Relaxed crystal structures

SrAu2SnS4 (I222), relaxed in vdW-DF-cx:
{"group": "I222", "cell": {"a": 6.483, "b": 7.563, "c": 7.996}, "sites": [["Sr", "2a", 0, 0, 0], ["Au", "4h", 0.5, 0.3033, 0], ["Sn", "2d", 0, 0.5, 0], ["S", "8k", 0.2125, 0.3068, 0.826]]}

Ag2BaSnS4 (I222), relaxed in vdW-DF-cx:
{"group": "I222", "cell": {"a": 6.813, "b": 8.021, "c": 7.136}, "sites": [["Ba", "2a", 0, 0, 0], ["Ag", "4h", 0.5, 0.3131, 0], ["Sn", "2d", 0, 0.5, 0], ["S", "8k", 0.2047, 0.3266, 0.8037]]}

Li2BaSnS4 (I-42m), relaxed in vdW-DF-cx:
{"group": "I-42m", "cell": {"a": 6.78, "c": 8.108}, "sites": [["Ba", "2a", 0, 0, 0], ["Li", "4d", 0, 0.5, 0.25], ["Sn", "2b", 0, 0, 0.5], ["S", "8i", 0.2044, 0.2044, 0.3276]]}

CaMg4SnSb2 (R-3m), relaxed in vdW-DF-cx:
{"group": "R-3m", "cell": {"a": 4.704, "c": 34.002}, "sites": [["Sn", "3a", 0, 0, 0], ["Ca", "3b", 0, 0, 0.5], ["Sb", "6c", 0, 0, 0.2192], ["Mg", "6c", 0, 0, 0.0864], ["Mg", "6c", 0, 0, 0.3045]]}

Mg4ZnSnSb2 (R3m), relaxed in vdW-DF-cx:
{"group": "R3m", "cell": {"a": 4.572, "c": 33.325}, "sites": [["Sn", "3a", 0, 0, 0], ["Zn", "3a", 0, 0, 0.0852], ["Sb", "3a", 0, 0, 0.2136], ["Mg", "3a", 0, 0, 0.3017], ["Mg", "3a", 0, 0, 0.4986], ["Mg", "3a", 0, 0, 0.6984], ["Sb", "3a", 0, 0, 0.7831], ["Mg", "3a", 0, 0, 0.9105]]}

BaMg4SnSb2 (R-3m), relaxed in vdW-DF-cx:
{"group": "R-3m", "cell": {"a": 4.774, "c": 35.924}, "sites": [["Sn", "3a", 0, 0, 0], ["Ba", "3b", 0, 0, 0.5], ["Sb", "6c", 0, 0, 0.226], ["Mg", "6c", 0, 0, 0.0819], ["Mg", "6c", 0, 0, 0.3066]]}

BaMg4SnAs2 (R-3m), relaxed in vdW-DF-cx:
{"group": "R-3m", "cell": {"a": 4.599, "c": 34.486}, "sites": [["Sn", "3a", 0, 0, 0], ["Ba", "3b", 0, 0, 0.5], ["As", "6c", 0, 0, 0.2253], ["Mg", "6c", 0, 0, 0.0849], ["Mg", "6c", 0, 0, 0.3038]]}

Ca2MgSnS4 (P4/mmm), relaxed in vdW-DF-cx:
{"group": "P4/mmm", "cell": {"a": 5.594, "c": 5.604}, "sites": [["Sn", "1a", 0, 0, 0], ["Mg", "1c", 0.5, 0.5, 0], ["Ca", "2e", 0, 0.5, 0.5], ["S", "2f", 0, 0.5, 0], ["S", "1b", 0, 0, 0.5], ["S", "1d", 0.5, 0.5, 0.5]]}

Ca2CdSnS4 (I4/mmm), relaxed in vdW-DF-cx:
{"group": "I4/mmm", "cell": {"a": 5.64, "c": 11.206}, "sites": [["Sn", "2a", 0, 0, 0], ["Cd", "2b", 0, 0, 0.5], ["Ca", "4d", 0, 0.5, 0.25], ["S", "4c", 0, 0.5, 0], ["S", "4e", 0, 0, 0.259]]}

Sr2CdSnS4 (Pm), relaxed in r2SCAN:
{"group": "Pm", "cell": {"a": 8.412, "b": 4.147, "c": 6.003, "beta": 90.22}, "sites": [["Sn", "1a", 0.016, 0, 0.024], ["Cd", "1a", 0.5227, 0, 0.0642], ["Sr", "1b", 0.2468, 0.5, 0.5103], ["Sr", "1b", 0.739, 0.5, 0.5154], ["S", "1b", 0.2346, 0.5, 0.0122], ["S", "1b", 0.7017, 0.5, 0.01], ["S", "1a", -0.0052, 0, 0.453], ["S", "1a", 0.4906, 0, 0.4986]]}

Ca2CdSnS4 (Pmm2), relaxed in r2SCAN:
{"group": "Pmm2", "cell": {"a": 4.001, "b": 7.99, "c": 5.739}, "sites": [["Ca", "2g", 0, 0.2446, 0], ["Cd", "1c", 0.5, 0, 0.4972], ["Sn", "1d", 0.5, 0.5, 0.4899], ["S", "1c", 0.5, 0, 0.9958], ["S", "1d", 0.5, 0.5, 0.0268], ["S", "2g", 0, 0.2352, 0.4981]]}

Ca2CdSnS4 (Pmmm), relaxed in vdW-DF-cx:
{"group": "Pmmm", "cell": {"a": 3.975, "b": 5.673, "c": 7.922}, "sites": [["Ca", "2q", 0, 0, 0.2453], ["Cd", "1f", 0.5, 0.5, 0], ["Sn", "1h", 0.5, 0.5, 0.5], ["S", "1b", 0.5, 0, 0], ["S", "1d", 0.5, 0, 0.5], ["S", "2r", 0, 0.5, 0.2362]]}
